Relaxed surfaces of Ra2TiBaO5 (Ima2)

Miller indices refer to the conventional cell with roughly a = 12.0 Å, b = 7.5 Å, c = 7.5 Å. A slab's termination, or an adsorbate's site, needn't be the most stable one. Unless it was free, the lattice is the bulk crystal's, which may come from another functional.

A (101) slab (8 Ba, 40 O, 16 Ra and 8 Ti atoms), relaxed in r2SCAN with the first 30 atoms held:
72
Lattice="7.9924 0 0 1.0049 13.2122 0 0 0 28.6015" pbc="T T F"
Ra 0.505 6.008 12.27
Ra 5.003 12.614 12.27
O 5.381 1.733 12.444
O 1.887 8.339 12.444
Ra 0.009 0.005 12.732
Ti 6.246 3.304 12.718
Ra 4.508 6.611 12.732
Ti 2.753 9.91 12.718
O 8.024 3.057 13.007
O 4.53 9.663 13.007
Ba 2.714 2.982 13.135
Ba 7.213 9.588 13.135
O 5.417 4.052 14.152
O 1.924 10.658 14.152
O 2.275 5.366 14.301
O 6.773 11.972 14.301
O 2.574 0.248 14.422
O 7.073 6.854 14.422
Ra 5.248 1.262 15.44
Ra 1.754 7.868 15.44
O 7.953 1.092 15.615
O 4.46 7.699 15.615
Ti 1.746 0.924 15.888
Ra 8 4.231 15.903
Ti 6.245 7.53 15.888
Ra 4.506 10.837 15.903
O 2.543 2.532 16.177
O 7.042 9.138 16.177
Ba 3.991 4.791 16.305
Ba 8.49 11.397 16.305
O 6.801 3.384 8.493
O 3.703 4.554 8.544
O 8.412 11.105 8.532
Ra 6.262 5.735 8.729
Ra 2.709 12.644 9.095
O 5.5 12.258 9.23
O 1.023 5.978 9.368
Ra 4.816 2.261 9.502
Ti 2.815 5.654 9.631
Ti 7.311 12.078 9.58
O 3.696 7.268 9.833
Ra 1.043 8.811 9.767
O 7.177 0.416 9.975
Ba 0.58 3.01 10.011
Ba 5.087 9.451 10.101
O 2.179 1.118 10.981
O 6.79 7.994 10.983
O 7.247 11.116 11.133
O 2.707 10.869 11.159
O 6.158 4.43 11.303
O 2.791 4.794 11.25
O 2.922 12.927 17.234
O 6.27 12.487 17.277
O 1.795 6.196 17.446
O 6.344 6.552 17.433
O 5.795 3.228 17.58
O 2.196 9.45 17.656
Ra 3.941 7.951 18.614
O 0.75 3.786 18.73
Ra 7.331 1.231 18.806
Ra 7.958 8.638 18.849
Ti 1.69 5.316 19.044
O 5.24 10.286 18.988
Ti 6.293 11.816 18.974
Ra 3.204 2.022 19.139
O 8.078 11.399 19.143
Ba 6.293 4.837 19.378
O 3.501 5.093 19.404
Ba 2.782 11.669 19.639
O 0.62 6.362 20.05
O 5.775 13.2 19.963
O 1.359 0.698 20.116

A (110) slab (8 Ba, 40 O, 16 Ra and 8 Ti atoms), relaxed in r2SCAN with the first 30 atoms held:
72
Lattice="7.9924 0 0 -1.0109 13.2081 0 0 0 28.6055" pbc="T T F"
Ra 6.235 3.636 12.219
Ra 1.733 10.24 12.219
O 3.53 3.515 12.431
O 7.02 10.12 12.431
Ti 1.744 3.3 12.669
Ra 3.482 6.587 12.669
Ti 5.235 9.904 12.669
Ra 6.972 13.191 12.669
O 0.917 4.897 12.908
O 4.407 11.501 12.908
Ra 3.994 0.596 13.119
Ra -0.508 7.2 13.119
O 1.593 2.232 14.132
O 5.083 8.836 14.132
O 5.715 5.429 14.303
O 1.213 12.033 14.303
O 6.337 2.032 14.409
O 1.835 8.636 14.409
Ba 3.998 3.665 15.415
Ba -0.503 10.269 15.415
O 2.572 5.939 15.523
O 6.063 12.543 15.523
Ti 6.245 0.922 15.84
Ra -0.011 4.208 15.84
Ti 1.743 7.526 15.84
Ra 3.48 10.812 15.84
O 4.467 0.713 16.158
O -0.035 7.317 16.158
Ba 1.784 0.611 16.266
Ba 5.275 7.215 16.266
O 1.342 3.617 8.449
O 2.187 0.474 8.479
O 5.465 7.323 8.519
Ba 7.788 1.92 8.809
Ba 3.017 8.364 9.109
O 1.672 10.691 9.218
O 5.968 4.21 9.263
Ra 3.463 2.673 9.433
Ti 0.792 12.293 9.516
Ti 5.238 5.865 9.573
Ra 7.056 9.119 9.675
O 6.948 12.046 9.674
Ba 0.702 5.329 9.937
O 3.45 5.8 9.955
Ba 4.316 12.155 9.995
O 1.138 7.871 10.756
O 5.699 1.038 10.956
O 6.047 6.331 11.143
O 4.464 9.27 11.133
O 1.462 12.743 11.162
O 0.889 2.542 11.265
O 7.162 1.639 17.234
O 5.53 4.743 17.273
O 0.922 11.141 17.323
O 2.287 3.141 17.428
O 2.555 8.163 17.356
O 5.848 9.581 17.636
Ra 2.662 5.23 18.635
O 3.495 11.614 18.59
Ra 6.253 12.141 18.611
Ra -0.123 8.308 18.783
Ti 1.696 11.594 18.907
Ra 4.483 1.584 19.041
Ti 6.016 5.147 18.982
O -0.123 5.055 19.097
O 5.454 6.886 19.1
O 2.009 0.062 19.209
Ra 3.947 9.074 19.456
Ra 0.405 2.305 19.741
O 4.899 4.104 19.928
O 1.374 10.174 19.976
O 6.595 0.781 20.129

A (112) slab (8 Ba, 40 O, 16 Ra and 8 Ti atoms), relaxed in r2SCAN with the first 30 atoms held:
72
Lattice="7.9924 0 0 2.4858 13.0151 0 0 0 29.2239" pbc="T T F"
O 0.918 3.009 12.182
Ra 10.469 13.011 12.197
O 3.46 6.151 12.314
Ba 8.77 6.023 12.39
Ba 4 0.289 12.822
O 4.763 11.247 13.009
Ra 2.988 9.087 13.108
O 3.531 3.165 13.635
Ra 6.237 3.398 13.565
Ti 1.746 2.884 13.791
O 6.067 6.462 13.799
Ra 6.977 9.388 13.806
O 9.597 11.038 14.397
O 1.594 1.219 14.505
O 6.338 0.905 14.639
O 9.21 7.537 14.569
O 0.949 4.148 14.827
Ra 3.485 5.765 15.416
O 4.412 8.778 15.401
Ti 8.732 12.276 15.401
O 6.954 11.92 15.533
Ba 4.272 11.792 15.608
Ba 7.494 6.059 16.04
O 5.771 4.001 16.227
Ra 3.996 1.841 16.327
Ra 9.73 9.167 16.783
O 7.025 8.934 16.853
Ra 7.985 2.142 17.025
Ti 5.24 8.653 17.01
O 9.561 12.231 17.018
O 5.471 12.632 8.28
O 2.201 2.56 8.79
O 7.786 9.802 8.98
Ba 5.475 0.108 9.116
Ti 1.896 0.808 9.08
O 8.049 0.617 9.21
Ra 7.064 7.293 9.257
O 9.114 5.904 9.719
Ra 7.736 3.31 9.784
Ba 2.901 7.47 9.804
O 2.594 10.036 10.235
Ra 5.203 10.8 10.318
Ti 8.768 10.035 10.45
O 2.456 0.559 10.82
Ra 3.551 3.484 10.808
O 5.616 1.847 10.962
O 6.036 5.323 11.034
O 5.287 8.084 11.251
O 8.551 8.433 11.307
O 8.043 11.485 11.307
Ti 5.237 6.502 12.186
O 1.843 6.544 17.421
O 4.888 6.973 17.517
O 2.354 0.216 17.87
O 2.791 3.731 17.947
O 4.468 9.889 18.116
O 5.552 1.496 18.293
O 7.996 4.598 18.339
Ti 1.714 5.115 18.524
Ra 6.993 11.48 18.485
Ba 5.503 4.623 19.02
O 9.322 9.607 19.352
Ba 2.689 11.79 19.397
O 7.984 1.432 19.837
Ti 6.142 1.351 20.024
Ra 2.636 1.974 20.003
Ra 3.763 7.815 19.977
O 2.147 5.693 20.178
O 5.938 6.826 20.399
O 8.235 12.653 20.428
Ra 8.169 7.583 20.656
O 5.14 2.635 20.798

A (121) slab (8 Ba, 40 O, 16 Ra and 8 Ti atoms), relaxed in r2SCAN with the first 28 atoms held:
72
Lattice="7.9924 0 0 -2.4828 13.012 0 0 0 29.2239" pbc="T T F"
O 6.389 7.898 12.183
Ra 6.256 4.873 12.395
Ba 1.508 10.587 12.809
O -0.208 12.669 12.921
Ra 0.505 1.78 13.091
Ba 3.722 7.505 13.555
O 1.04 7.647 13.6
Ra 4.508 1.464 13.783
O 3.551 4.44 13.798
Ti -0.738 7.984 13.775
O 4.59 12.884 14.398
O -0.83 9.651 14.484
O 6.722 3.302 14.628
O 3.914 9.961 14.628
O 6.425 6.753 14.826
O 1.887 2.132 15.402
Ra 1.015 5.087 15.392
Ti 3.762 11.607 15.385
O 1.977 11.911 15.488
Ra -0.728 12.119 15.614
Ba 4.999 4.82 16.028
O 3.283 6.903 16.14
Ra 1.513 9.026 16.31
Ba 7.213 1.739 16.774
O 4.53 1.881 16.819
Ti 2.753 2.217 16.994
Ra 5.516 8.71 17.002
O 4.559 11.685 17.017
O 0.363 11.4 8.293
O -0.222 8.383 8.753
O 5.355 0.979 8.975
Ra 2.943 10.78 9.045
Ti -0.614 10.114 9.083
Ra 4.583 3.489 9.212
O 5.544 10.211 9.252
O 6.601 4.914 9.599
Ba 0.404 3.365 9.74
Ra 5.263 7.546 9.764
O 0.149 0.771 10.273
Ba 2.706 0.067 10.374
Ti 6.318 0.783 10.466
Ra 1.088 7.377 10.769
O -0.005 10.352 10.808
O 3.586 5.524 11.015
O 3.134 8.956 11.021
O 6.103 2.4 11.287
O 2.911 2.738 11.27
O 3.07 12.38 11.344
O 0.965 4.629 12.032
Ti 2.769 4.344 12.137
Ra 5.561 10.816 12.239
O -0.601 4.315 17.405
O 2.457 3.907 17.507
O -0.137 10.626 17.932
O 0.288 7.148 17.954
O 1.959 0.988 18.089
O 5.512 6.246 18.296
O 3.073 9.406 18.275
Ti -0.771 5.737 18.512
Ra 2.047 12.425 18.464
Ra 2.993 6.252 19.097
O 6.844 1.29 19.271
Ba -2.269 12.094 19.38
O 5.483 9.391 19.848
Ra 1.252 3.015 19.944
Ba 0.111 8.925 19.904
Ti 3.64 9.567 20.012
O -0.358 5.141 20.164
O 3.353 11.308 20.384
O 3.451 3.942 20.458
Ra 5.69 3.228 20.693
O 2.531 8.384 20.809

A (010) slab (6 Ba, 30 O, 12 Ra and 6 Ti atoms), relaxed in r2SCAN with the first 18 atoms held:
54
Lattice="7.4698 0 0 0 11.9945 0 0 0 26.127" pbc="T T F"
Ra 5.077 2.999 11.725
Ba 2.361 8.996 11.697
O 4.752 7.081 12.014
O 4.752 10.911 12.014
O 2.712 1.128 12.08
O 2.712 4.869 12.08
O -0.001 8.996 13.007
Ra 0.019 0 13.064
Ti 3.737 0 13.064
O -0.001 2.999 13.12
Ra 0.019 5.997 13.064
Ti 3.737 5.997 13.064
O 2.712 7.125 14.047
O 2.712 10.866 14.047
O 4.752 1.083 14.113
O 4.752 4.914 14.113
Ba 2.361 2.999 14.43
Ra 5.077 8.996 14.402
Ra 1.067 8.996 7.696
Ba 5.767 2.999 8.045
O 1.433 6.129 8.023
O 1.433 11.862 8.023
O 6.297 7.308 8.584
O 6.297 10.684 8.584
Ti 0.077 6.181 9.208
Ti 0.077 11.81 9.208
O 3.888 2.999 9.328
Ra 3.754 6.379 9.323
O 3.124 8.996 9.251
Ra 3.754 11.612 9.323
O 6.74 1.405 9.753
O 6.74 4.592 9.753
Ra 1.451 2.999 10.534
O 0.788 7.086 10.619
O 0.788 10.906 10.619
Ba 6.218 8.996 10.73
Ba 6.218 2.999 15.397
O 0.788 1.088 15.508
O 0.788 4.909 15.508
Ra 1.451 8.996 15.593
O 6.74 7.403 16.374
O 6.74 10.589 16.374
Ra 3.754 0.382 16.804
Ra 3.754 5.615 16.804
O 3.888 8.996 16.799
Ti 0.077 0.184 16.919
O 3.124 2.999 16.876
Ti 0.077 5.813 16.919
O 6.297 1.311 17.543
O 6.297 4.687 17.543
O 1.433 0.132 18.104
O 1.433 5.865 18.104
Ba 5.767 8.996 18.083
Ra 1.067 2.999 18.431

A (101) slab (4 Ba, 20 O, 8 Ra and 4 Ti atoms), relaxed in r2SCAN with the first 15 atoms held:
36
Lattice="7.4731 0 0 3.7365 7.0652 0 0 0 28.4801" pbc="T T F"
Ra 6.135 0.138 12.148
O 4.72 2.451 12.323
Ti 3.737 3.95 12.596
Ra 7.473 3.959 12.611
O 4.786 5.406 12.885
Ba 2.37 0.677 13.014
O 2.687 3.567 14.031
O 7.53 1.403 14.179
O 8.457 6.34 14.301
Ra 5.075 2.113 15.319
O 6.489 4.425 15.493
Ra 3.737 5.933 15.781
Ti 7.473 5.924 15.767
O 2.687 0.315 16.056
Ba 8.84 2.652 16.184
O 1.519 2.483 8.358
Ra 8.817 5.181 8.843
O 6.61 0.438 9.046
Ti 7.603 1.962 9.383
Ra 3.851 1.985 9.611
O 6.569 3.468 9.691
Ba 5.114 5.807 10.001
O 7.369 6.576 10.555
O 0.976 1.442 10.917
O 2.857 4.368 10.993
O 6.742 1.238 17.07
O 8.627 5.565 17.073
O 3.719 3.429 17.189
Ti 7.293 0.95 18.789
Ra 5.811 3.968 18.843
O 4.251 6.321 18.786
O 8.575 2.256 18.936
Ra 3.419 0.663 18.967
Ba 9.618 4.678 19.415
O 5.847 1.299 19.786
O 7.449 5.44 19.929

A (111) slab (10 Ba, 50 O, 20 Ra and 10 Ti atoms), relaxed in r2SCAN with the first 40 atoms held:
90
Lattice="10.5662 0 0 -5.2808 13.1065 0 0 0 29.7511" pbc="T T F"
O 5.323 2.76 12.393
Ba 0.705 9.3 12.425
Ra 4.538 9.296 12.433
O -0.04 2.728 12.466
O 2.613 0.539 12.795
O 2.62 6.956 12.995
Ba 7.919 2.461 13.074
O -4.059 11.02 13.159
O -1.18 11.059 13.181
Ti -2.639 12.041 13.64
Ti 2.644 12.041 13.64
Ra 0.014 5.483 13.651
Ra 5.297 5.483 13.651
O 4.104 13.042 14.055
O 1.224 13.085 14.068
Ra -2.638 8.534 14.164
O 2.613 3.963 14.303
O 2.62 10.461 14.539
Ba 0.702 1.682 14.842
O 0.04 8.249 14.81
Ra 4.535 1.678 14.85
O 5.243 8.217 14.883
O 7.897 6.028 15.212
O -2.663 12.444 15.412
Ba 2.636 7.949 15.491
O -1.182 3.441 15.599
O 6.505 3.402 15.576
Ti 2.642 4.423 16.057
Ti 7.925 4.423 16.057
Ra 0.014 10.971 16.068
Ra 5.297 10.971 16.068
O 4.101 5.424 16.472
O 1.222 5.467 16.485
Ra 7.926 0.916 16.581
O -2.67 9.452 16.72
O 2.617 2.843 16.956
O 0.037 0.631 17.228
O 5.24 0.599 17.301
Ra -0.748 7.167 17.267
Ba 5.985 7.17 17.26
O 7.82 2.885 8.437
O 6.513 0.015 8.902
O 9.438 0.207 8.978
Ti 7.9 1.156 9.026
Ra 5.274 7.663 9.093
Ra 0.051 7.762 9.1
Ra 2.761 10.89 9.189
O -2.603 6.939 9.282
O 5.451 10.001 9.902
Ra -0.699 3.69 10.012
O -0.192 10.046 10.021
Ba 6.019 3.715 10.135
O 2.636 8.082 10.243
Ba -2.654 10.063 10.742
O 7.831 1.564 10.815
O 1.156 5.559 10.784
O 4.145 5.574 10.799
Ti -2.608 6.655 11.062
Ti 2.639 6.522 11.222
Ra 0.188 13.028 11.384
Ra 10.418 0.006 11.469
O 7.949 4.856 11.49
O -1.168 7.562 11.648
O 6.508 7.558 11.635
O 2.64 11.588 11.829
Ra 2.646 3.123 11.922
O 4.056 8.9 17.636
O 1.234 8.989 17.585
O 2.688 11.585 17.565
O 7.892 4.822 17.804
Ba 2.627 0.226 17.936
Ti 2.662 9.892 18.259
Ra -0.066 3.48 18.529
Ti -2.671 9.944 18.48
Ra 5.525 3.429 18.602
O -4.078 11.101 18.611
O -1.244 11.068 18.631
O 7.562 1.548 18.968
O -2.722 8.276 19.22
O 0.448 5.827 19.401
O 5.179 5.938 19.493
Ba 0.849 12.37 19.649
Ra 2.713 6.888 19.669
Ra 4.525 12.414 19.865
O 2.627 10.145 20.012
Ba 7.453 6.044 20.54
O -0.695 1.914 20.556
Ti 8.046 1.975 20.694
O 7.17 3.58 20.849
O 7.467 0.445 21.424

A (201) slab (10 Ba, 50 O, 20 Ra and 10 Ti atoms), relaxed in r2SCAN with the first 38 atoms held:
90
Lattice="7.4731 0 0 0 19.1589 0 0 0 29.1308" pbc="T T F"
O 4.72 4.321 12.058
O 2.753 13.901 12.058
O 0.984 8.646 12.637
O 6.489 18.226 12.637
Ra 6.135 2.081 12.658
Ra 1.338 11.661 12.658
Ba 2.37 2.876 13.296
O 2.687 5.94 13.3
Ba 5.104 12.456 13.296
O 4.786 15.519 13.3
O 1.049 0.629 13.948
O 6.424 10.209 13.948
O 0.057 3.947 14.156
Ti 0 8.739 14.158
Ra 3.737 8.752 14.168
O 7.417 13.527 14.156
Ti 0 18.318 14.158
Ra 3.737 18.332 14.168
O 6.489 7.234 14.396
O 0.984 16.813 14.396
O 4.72 1.979 14.975
Ra 5.075 4.994 14.996
O 2.753 11.559 14.975
Ra 2.398 14.573 14.996
Ba 1.367 5.789 15.634
O 1.049 8.852 15.638
Ba 6.106 15.368 15.634
O 6.424 18.431 15.638
O 2.687 3.542 16.286
O 4.786 13.121 16.286
Ra 0 2.085 16.507
Ti 3.737 2.072 16.496
O 3.68 6.859 16.494
Ra 0 11.665 16.507
Ti 3.737 11.651 16.496
O 3.793 16.439 16.494
O 2.753 0.567 16.734
O 4.72 10.146 16.734
O 1.723 2 8.803
O 5.75 11.579 8.803
O 6.704 4.126 9.307
O 0.769 13.705 9.307
Ti 0.205 2.648 9.571
Ra 3.978 3.193 9.559
Ti 7.269 12.228 9.571
Ra 3.495 12.772 9.559
O 6.502 1.257 9.902
O 0.971 10.837 9.902
Ra 2.427 8.708 10.334
Ra 5.046 18.287 10.334
O 2.609 5.737 10.448
O 4.864 15.316 10.448
Ba 1.482 0.097 10.952
Ba 5.991 9.676 10.952
O 0.86 2.904 11.289
O 6.613 12.483 11.289
O 3.666 1.005 11.582
O 4.647 7.462 11.648
O 3.807 10.584 11.582
O 2.826 17.041 11.648
Ra 0.048 5.514 11.744
Ra 7.425 15.093 11.744
Ti 3.73 5.877 11.827
Ti 3.743 15.456 11.827
O 6.674 4.976 17.105
O 0.799 14.555 17.105
Ra 6.12 7.866 17.287
Ra 1.353 17.445 17.287
O 4.815 2.19 17.945
Ba 2.21 8.744 17.947
O 2.658 11.77 17.945
Ba 5.263 18.323 17.947
O 1.13 6.434 18.583
O 6.343 16.013 18.583
O 7.388 0.288 18.664
O 0.086 9.868 18.664
Ti 7.431 5.035 18.755
Ti 0.042 14.614 18.755
Ra 3.54 4.821 18.858
Ra 3.933 14.4 18.858
O 0.823 3.44 19.022
O 6.65 13.019 19.022
Ra 2.151 1.286 19.666
Ra 5.322 10.865 19.666
O 6.042 5.125 19.881
O 1.431 14.705 19.881
Ba 5.994 2.478 20.364
Ba 1.479 12.057 20.364
O 3.732 2.868 20.661
O 3.741 12.447 20.661

A (111) slab (10 Ba, 50 O, 20 Ra and 10 Ti atoms), relaxed in r2SCAN with the first 32 atoms held:
90
Lattice="10.5662 0 0 -5.2808 13.1065 0 0 0 28.0184" pbc="T T F"
O 7.897 6.028 11.95
O -2.663 12.444 12.15
Ba 2.636 7.949 12.229
O -1.182 3.441 12.336
O 6.505 3.402 12.314
Ti 2.642 4.423 12.795
Ti 7.925 4.423 12.795
Ra 0.014 10.971 12.806
Ra 5.297 10.971 12.806
O 4.101 5.424 13.21
O 1.222 5.467 13.223
Ra 7.926 0.916 13.319
O -2.67 9.452 13.458
O 2.617 2.843 13.694
O 0.037 0.631 13.965
O 5.24 0.599 14.039
Ra -0.748 7.167 14.005
Ba 5.985 7.17 13.997
O 2.613 11.516 14.367
Ba 2.634 0.331 14.646
O 7.901 4.826 14.567
O 1.222 8.891 14.731
O 4.101 8.93 14.754
Ra 0.011 3.353 15.223
Ra 5.294 3.353 15.223
Ti -2.641 9.912 15.212
Ti 2.642 9.912 15.212
O -1.182 10.913 15.627
O -4.061 10.956 15.64
Ra 2.643 6.404 15.737
O 7.894 1.834 15.875
O -2.666 8.332 16.111
Ti -2.585 6.45 8.043
Ra -5.227 13.033 8.421
O 6.499 7.257 8.529
O -1.181 7.392 8.5
Ra 2.767 2.923 8.578
O 3.015 11.664 8.64
O 8.101 4.943 8.887
O -0.043 2.337 9.162
Ra 4.483 9.083 9.23
O 5.189 3.093 9.339
Ba 0.709 9.171 9.342
O 2.584 0.487 9.496
Ba 7.748 2.508 9.685
O 2.553 7.409 9.722
O -4.044 11.003 9.976
O -1.121 10.913 10.255
Ti -2.571 11.978 10.395
Ti 2.682 12.038 10.372
Ra 0.065 5.539 10.469
Ra 5.27 5.462 10.495
O 6.68 0.141 10.846
Ra -2.668 8.581 10.853
O 4.203 12.883 10.933
O 2.544 3.99 11.016
O 2.477 10.428 11.207
O -0.003 8.132 11.54
Ra 4.573 1.58 11.565
O 5.215 8.305 11.608
Ba 0.702 1.669 11.661
Ra 4.554 12.672 16.343
O -0.019 5.977 16.422
O 5.319 6.261 16.448
Ba 0.67 12.742 16.383
O 2.781 3.906 16.817
O 2.72 10.272 17.002
O 3.942 1.127 17.066
O 1.119 1.418 17.058
Ba 7.918 5.753 17.107
Ra 5.284 8.797 17.513
Ti 2.629 2.277 17.61
Ti 7.836 2.371 17.615
Ra 0.062 8.861 17.551
O 6.432 3.501 17.739
O -1.228 3.323 17.977
O 2.58 6.879 18.332
Ra -2.429 11.884 18.387
O 7.937 0.795 18.567
O 0.168 11.277 18.603
Ba 0.738 5.226 18.672
Ra 4.527 5.134 18.785
O 5.224 12.01 18.929
O -2.691 9.375 19.206
Ba 2.514 11.483 19.329
O 2.327 2.591 19.36
O -1.2 6.969 19.407
O 6.487 6.952 19.448
Ra -0.069 1.333 19.596
Ti -2.639 7.813 19.948

A (011) slab (4 Ba, 20 O, 8 Ra and 4 Ti atoms), relaxed in r2SCAN with the first 10 atoms held:
36
Lattice="7.9924 0 0 -1.0079 7.9286 0 0 0 25.8223" pbc="T T F"
O 2.574 1.282 11.359
O 4.44 6.679 11.359
Ra 7.486 3.962 11.793
O 5.716 1.952 12.499
Ra 3.483 3.954 12.553
O 1.269 5.977 12.579
Ra 6.975 7.918 12.553
Ba 4 0.004 13.243
O 0.918 2.749 13.762
O 6.103 5.222 13.762
Ba 7.459 3.933 8.337
O 2.675 1.229 8.603
O 4.371 6.773 8.603
O -0.125 1.798 9.769
O 1.666 3.861 9.781
O 5.29 4.068 9.768
O 7.111 6.104 9.777
Ra 1.813 6.596 9.842
Ba 5.195 1.362 9.943
Ti 1.732 2.007 9.852
Ti 5.263 5.936 9.851
O 3.392 5.497 14.942
O 1.586 0.126 15.049
O 5.36 7.784 14.954
Ti 1.796 1.925 15.119
O 3.58 2.268 15.112
Ba 0.755 5.454 15.067
Ti 5.133 5.996 15.077
Ra 6.242 2.546 15.271
O 5.716 5.439 16.695
O 1.227 2.424 16.756
Ra 3.584 0.428 17.489
Ra 3.294 4.239 17.478
O 1.687 6.051 17.529
Ra 6.832 7.838 17.485
O 5.835 1.307 17.663

A (301) slab (6 Ba, 30 O, 12 Ra and 6 Ti atoms), relaxed in r2SCAN with the first 20 atoms held:
54
Lattice="7.4731 0 0 3.7365 12.7088 0 0 0 27.6447" pbc="T T F"
O 8.457 5.615 11.712
O 7.417 2.34 12.081
O 10.161 11.749 12.487
O 6.424 7.434 12.635
Ra 2.398 3.524 12.714
Ti 3.737 10.343 12.963
Ra 7.473 10.359 12.971
O 2.753 0.556 13.247
Ba 6.106 4.422 13.195
O 2.753 8.908 13.474
O 3.793 5.633 13.843
O 4.786 2.334 14.249
O 4.786 10.727 14.397
Ra 8.811 6.817 14.477
Ti 3.737 0.927 14.726
Ra 7.473 0.943 14.734
O 8.457 3.849 15.01
Ba 5.104 7.715 14.958
O 8.457 12.201 15.237
O 7.417 8.926 15.606
O 5.475 2.754 8.887
O 3.026 4.999 8.943
Ra 6.176 9.405 9.346
Ti 3.953 3.58 9.505
Ra 7.758 4.013 9.485
O 6.363 6.766 9.864
O 2.655 2.367 10.041
Ba 9.658 10.604 10.016
O 7.479 11.428 10.264
O 8.39 8.606 10.672
Ra 1.493 0.314 11.031
O 4.601 4.103 11.152
Ti 7.475 7.071 11.23
Ra 3.778 6.705 11.337
O 4.592 10.002 11.307
Ba 5.189 1.366 11.528
O 6.431 5.653 15.982
O 2.617 1.19 16.095
Ra 9.781 10.075 16.409
Ti 7.434 4.194 16.457
O 2.977 7.16 16.493
Ba 5.941 11.076 16.756
O 6.507 2.68 16.882
Ra 3.773 4.435 17.015
O 3.83 12.361 17.172
O 4.853 8.948 17.542
O 8.491 4.604 17.834
Ra 5.181 0.767 17.961
Ti 3.582 7.747 18.133
Ra 7.202 7.241 18.233
Ba 1.3 1.921 18.486
O 3.533 2.367 18.732
O 9.527 8.58 18.73
O 4.526 6.387 18.795

A (123) slab (12 Ba, 60 O, 24 Ra and 12 Ti atoms), relaxed in r2SCAN with the first 46 atoms held:
108
Lattice="7.9924 0 0 1.4779 20.5151 0 0 0 29.5567" pbc="T T F"
Ra 1.98 16.49 12.507
O 0.918 2.971 12.68
O 5.33 8.169 12.735
O 8.579 8.501 12.652
O 3.755 18.639 12.748
O 5.059 13.789 12.777
Ba 4 0.185 12.885
Ti 5.238 6.426 13.229
Ra 5.969 16.678 13.243
O 3.46 6.054 13.304
Ba 0.778 5.916 13.359
O 7.934 11.343 13.43
O 8.202 14.73 13.707
O 3.531 2.897 14.14
Ra 6.237 3.138 14.107
O 8.589 18.215 14.085
Ti 1.746 2.596 14.25
Ra 2.477 12.848 14.264
Ra 2.988 8.829 14.549
O 1.594 0.839 14.694
O 3.404 15.825 14.722
O 6.338 0.508 14.777
O 6.067 6.128 14.819
O 4.763 10.978 14.789
Ba 6.486 13.039 14.927
Ra 6.977 9.017 15.285
O 5.946 18.908 15.346
Ti 7.724 19.28 15.271
Ba 3.264 18.769 15.4
O 0.949 3.681 15.471
O 1.218 7.069 15.749
O 1.605 10.553 16.127
Ra 8.722 15.992 16.149
O 6.017 15.751 16.182
Ra 3.485 5.186 16.306
Ti 4.232 15.45 16.292
Ra 3.996 1.168 16.591
O 4.08 13.693 16.735
O 5.771 3.317 16.831
O 4.412 8.164 16.764
O 8.824 13.362 16.818
O 8.553 18.982 16.861
Ba 7.494 5.378 16.969
Ra 7.985 1.356 17.327
Ti 8.732 11.619 17.313
O 6.954 11.247 17.387
O 3.013 0.204 8.325
Ra 6.048 15.177 8.377
Ra 6.444 11.221 8.528
O 6.758 17.659 8.552
O 8.023 13.529 8.79
Ba 1.782 15.253 8.964
Ba 5.518 0.583 9.274
Ti 1.922 1.269 9.292
O 2.227 3.042 9.28
O 0.087 1.058 9.395
Ra 2.596 11.384 9.426
O 4.568 9.684 9.61
O 1.565 17.726 9.809
O 4.985 12.933 9.951
Ti 7.738 17.729 10.04
Ra 4.176 18.585 9.952
Ra 7.78 3.684 10.34
Ra 7.006 7.685 10.488
O 8.004 10.451 10.546
O 4.269 15.698 10.453
O 1.126 6.261 10.65
O 7.53 16.02 10.696
O 2.476 0.737 10.967
Ba 3.007 7.789 10.964
O 7.007 19.044 11.085
O 2.425 13.66 11.151
Ti 4.209 14.041 11.177
O 5.625 2.021 11.327
Ra 3.57 3.689 11.408
Ba 7.715 13.541 11.562
O 6.022 5.509 11.832
O 2.517 10.533 12.008
Ti 0.742 10.238 12.231
Ra 0.099 0.037 12.325
Ra 5.232 10.793 12.327
O 3.448 16.458 17.572
O 3.784 19.726 17.727
O 7.073 8.028 17.824
Ba 4.381 10.953 18.018
O 2.584 2.746 18.109
Ra 5.956 18.191 18.244
Ti 5.324 7.702 18.288
O 1.856 5.602 18.409
O 5.157 5.898 18.406
Ra 1.729 8.187 18.441
O 5.53 0.518 18.5
O 8.327 16.018 18.742
O 1.655 11.585 18.848
Ra 6.737 13.957 18.863
O 7.948 3.502 19.07
Ba 1.746 18.279 19.141
Ti 1.707 3.963 19.202
Ra 2.523 14.077 19.157
O 4.413 8.783 19.398
Ba 5.335 3.561 19.57
O 4.701 13.082 19.661
O 0.022 0.216 19.98
Ti 6.17 0.149 20.182
O 7.309 18.895 20.3
Ra 2.575 1.074 20.638
O 2.583 3.602 20.721
O 5.194 1.3 21.16
